Relaxed surfaces of Lu2Mo3O12 (Pbcn)

Miller indices refer to the conventional cell with roughly a = 13.6 Å, b = 9.8 Å, c = 9.9 Å. A slab's termination, or an adsorbate's site, needn't be the most stable one. Unless it was free, the lattice is the bulk crystal's, which may come from another functional.

A (100) slab with OH added as an adsorbate (1 H, 8 Lu, 12 Mo and 49 O atoms, net moment 1 μB), relaxed in r2SCAN with the first 34 atoms held:
70
Lattice="9.877 0 0 0 9.9825 0 0 0 28.6187" pbc="T T F"
O 8.129 4.655 6.327
O 1.748 9.646 6.327
O 8.507 2.032 7.367
O 1.37 7.024 7.367
O 0.785 4.052 7.508
O 9.092 9.043 7.508
Mo 8.885 3.776 7.558
Mo 0.992 8.768 7.558
Lu 7.546 0.328 8.198
Lu 2.331 5.32 8.198
O 5.733 1.588 8.349
O 4.144 6.58 8.349
O 3.724 3.658 8.473
O 6.153 8.649 8.473
O 8.259 4.328 9.143
O 1.618 9.32 9.143
Mo 4.688 2.519 9.417
Mo 5.19 7.51 9.417
O 8.093 0.579 10.213
O 1.784 5.57 10.213
O 3.619 1.426 10.294
O 6.258 6.417 10.294
O 5.696 3.397 10.573
O 4.181 8.389 10.573
Lu 7.404 4.712 11.072
Lu 2.473 9.703 11.072
O 0.714 0.978 11.587
O 9.163 5.969 11.587
Mo 8.85 1.2 11.702
Mo 1.027 6.191 11.702
O 8.456 2.908 11.871
O 1.421 7.899 11.871
O 8.237 0.288 13.07
O 1.64 5.28 13.07
O 3.353 0.329 12.994
O 6.649 5.292 13.077
O 6.37 7.894 14.306
Mo 5.991 6.18 14.439
Mo 3.839 1.083 14.501
O 3.387 2.796 14.498
O 4.252 5.921 14.488
O 5.586 0.908 14.687
Lu 2.462 4.733 15.044
Lu 7.418 9.73 15.072
O 9.123 8.397 15.523
O 0.652 3.576 15.608
O 1.41 6.528 15.731
O 2.983 0.226 15.79
O 8.641 1.419 15.858
O 6.702 5.544 15.948
Mo 0.282 7.516 16.647
Mo 9.651 2.557 16.748
O 3.287 4.551 17.042
O 6.663 9.303 17.04
O 0.968 1.689 17.722
O 9.16 6.475 17.661
O 1.177 8.636 17.676
O 4.083 1.889 17.792
O 8.625 3.575 17.765
Lu 2.655 0.217 17.938
Lu 7.317 5.329 17.946
Mo 4.035 3.575 18.331
Mo 6.021 8.776 18.622
O 4.23 8.971 18.649
O 5.693 4.15 18.666
O 6.477 7.053 18.858
O 3.055 3.598 19.75
O 6.712 9.717 19.845
O 2.043 1.152 19.955
H 2.353 2.103 20.05

A (100) slab (8 Lu, 12 Mo and 48 O atoms), relaxed in r2SCAN with the first 34 atoms held:
68
Lattice="9.877 0 0 0 9.9825 0 0 0 28.6187" pbc="T T F"
O 8.129 4.655 6.327
O 1.748 9.646 6.327
O 8.507 2.032 7.367
O 1.37 7.024 7.367
O 0.785 4.052 7.508
O 9.092 9.043 7.508
Mo 8.885 3.776 7.558
Mo 0.992 8.768 7.558
Lu 7.546 0.328 8.198
Lu 2.331 5.32 8.198
O 5.733 1.588 8.349
O 4.144 6.58 8.349
O 3.724 3.658 8.473
O 6.153 8.649 8.473
O 8.259 4.328 9.143
O 1.618 9.32 9.143
Mo 4.688 2.519 9.417
Mo 5.19 7.51 9.417
O 8.093 0.579 10.213
O 1.784 5.57 10.213
O 3.619 1.426 10.294
O 6.258 6.417 10.294
O 5.696 3.397 10.573
O 4.181 8.389 10.573
Lu 7.404 4.712 11.072
Lu 2.473 9.703 11.072
O 0.714 0.978 11.587
O 9.163 5.969 11.587
Mo 8.85 1.2 11.702
Mo 1.027 6.191 11.702
O 8.456 2.908 11.871
O 1.421 7.899 11.871
O 8.237 0.288 13.07
O 1.64 5.28 13.07
O 3.294 0.295 13.049
O 6.583 5.278 13.05
O 3.509 2.909 14.263
O 6.372 7.896 14.253
Mo 3.908 1.201 14.421
Mo 5.97 6.189 14.418
O 5.65 0.984 14.531
O 4.228 5.973 14.53
Lu 7.41 9.713 15.049
Lu 2.464 4.725 15.051
O 0.752 3.42 15.564
O 9.115 8.401 15.567
O 8.556 1.436 15.818
O 1.327 6.439 15.818
O 3.155 0.569 15.907
O 6.722 5.561 15.907
Mo 9.62 2.524 16.708
Mo 0.251 7.513 16.71
O 3.318 4.352 16.983
O 6.54 9.331 16.973
O 8.651 3.648 17.663
O 1.208 8.645 17.669
O 0.79 1.585 17.767
O 9.09 6.563 17.768
Lu 2.603 0.325 17.925
Lu 7.267 5.32 17.925
Mo 3.937 3.784 18.565
O 5.712 4.064 18.627
Mo 5.929 8.777 18.562
O 4.151 9.044 18.625
O 3.563 2.037 18.736
O 6.316 7.034 18.747
O 3.173 4.648 19.801
O 6.692 9.657 19.786

A (100) slab (8 Lu, 12 Mo and 48 O atoms), relaxed in HSE06+D4 with the first 34 atoms held:
68
Lattice="9.877 0 0 0 9.9825 0 0 0 28.6187" pbc="T T F"
O 8.129 4.655 6.327
O 1.748 9.646 6.327
O 8.507 2.032 7.367
O 1.37 7.024 7.367
O 0.785 4.052 7.508
O 9.092 9.043 7.508
Mo 8.885 3.776 7.558
Mo 0.992 8.768 7.558
Lu 7.546 0.328 8.198
Lu 2.331 5.32 8.198
O 5.733 1.588 8.349
O 4.144 6.58 8.349
O 3.724 3.658 8.473
O 6.153 8.649 8.473
O 8.259 4.328 9.143
O 1.618 9.32 9.143
Mo 4.688 2.519 9.417
Mo 5.19 7.51 9.417
O 8.093 0.579 10.213
O 1.784 5.57 10.213
O 3.619 1.426 10.294
O 6.258 6.417 10.294
O 5.696 3.397 10.573
O 4.181 8.389 10.573
Lu 7.404 4.712 11.072
Lu 2.473 9.703 11.072
O 0.714 0.978 11.587
O 9.163 5.969 11.587
Mo 8.85 1.2 11.702
Mo 1.027 6.191 11.702
O 8.456 2.908 11.871
O 1.421 7.899 11.871
O 8.237 0.288 13.07
O 1.64 5.28 13.07
O 3.309 0.291 13.046
O 6.568 5.282 13.046
O 3.521 2.881 14.255
O 6.356 7.872 14.255
Mo 3.913 1.186 14.41
Mo 5.964 6.177 14.41
O 5.639 0.964 14.53
O 4.238 5.955 14.53
Lu 2.468 4.7 15.041
Lu 7.409 9.691 15.041
O 0.75 3.382 15.534
O 9.127 8.373 15.534
O 8.564 1.426 15.793
O 1.313 6.417 15.793
O 3.154 0.553 15.874
O 6.723 5.544 15.874
Mo 9.627 2.499 16.67
Mo 0.25 7.49 16.67
O 3.304 4.326 16.981
O 6.573 9.317 16.981
O 8.673 3.622 17.618
O 1.204 8.614 17.618
O 0.787 1.561 17.717
O 9.09 6.552 17.717
Lu 2.604 0.295 17.893
Lu 7.273 5.286 17.893
Mo 3.944 3.749 18.535
Mo 5.933 8.74 18.535
O 5.709 4.019 18.561
O 4.168 9.01 18.561
O 3.568 2.015 18.695
O 6.309 7.006 18.695
O 3.212 4.6 19.78
O 6.665 9.592 19.78

A (100) slab with OH added as an adsorbate (1 H, 8 Lu, 12 Mo and 49 O atoms, net moment 1 μB), relaxed in HSE06+D4 with the first 34 atoms held:
70
Lattice="9.877 0 0 0 9.9825 0 0 0 28.6187" pbc="T T F"
O 8.129 4.655 6.327
O 1.748 9.646 6.327
O 8.507 2.032 7.367
O 1.37 7.024 7.367
O 0.785 4.052 7.508
O 9.092 9.043 7.508
Mo 8.885 3.776 7.558
Mo 0.992 8.768 7.558
Lu 7.546 0.328 8.198
Lu 2.331 5.32 8.198
O 5.733 1.588 8.349
O 4.144 6.58 8.349
O 3.724 3.658 8.473
O 6.153 8.649 8.473
O 8.259 4.328 9.143
O 1.618 9.32 9.143
Mo 4.688 2.519 9.417
Mo 5.19 7.51 9.417
O 8.093 0.579 10.213
O 1.784 5.57 10.213
O 3.619 1.426 10.294
O 6.258 6.417 10.294
O 5.696 3.397 10.573
O 4.181 8.389 10.573
Lu 7.404 4.712 11.072
Lu 2.473 9.703 11.072
O 0.714 0.978 11.587
O 9.163 5.969 11.587
Mo 8.85 1.2 11.702
Mo 1.027 6.191 11.702
O 8.456 2.908 11.871
O 1.421 7.899 11.871
O 8.237 0.288 13.07
O 1.64 5.28 13.07
O 3.366 0.339 12.989
O 6.626 5.293 13.07
O 6.353 7.87 14.3
Mo 5.983 6.168 14.429
Mo 3.844 1.081 14.486
O 3.407 2.783 14.489
O 4.261 5.906 14.502
O 5.576 0.898 14.677
Lu 2.459 4.715 15.042
Lu 7.411 9.713 15.061
O 9.126 8.374 15.499
O 0.655 3.531 15.572
O 1.385 6.508 15.72
O 2.987 0.229 15.758
O 8.632 1.411 15.832
O 6.711 5.532 15.912
Mo 0.27 7.5 16.619
Mo 9.647 2.535 16.707
O 6.668 9.286 17.033
O 3.259 4.529 17.056
O 9.149 6.479 17.63
O 1.161 8.614 17.636
O 0.936 1.665 17.678
O 8.64 3.562 17.715
O 4.059 1.888 17.773
Lu 2.634 0.205 17.901
Lu 7.317 5.303 17.917
Mo 4.026 3.557 18.316
O 5.68 4.12 18.613
Mo 6.003 8.748 18.585
O 4.226 8.947 18.575
O 6.449 7.034 18.804
O 3.084 3.567 19.746
O 6.668 9.671 19.817
O 2.151 1.113 20.025
H 2.452 2.073 20.092
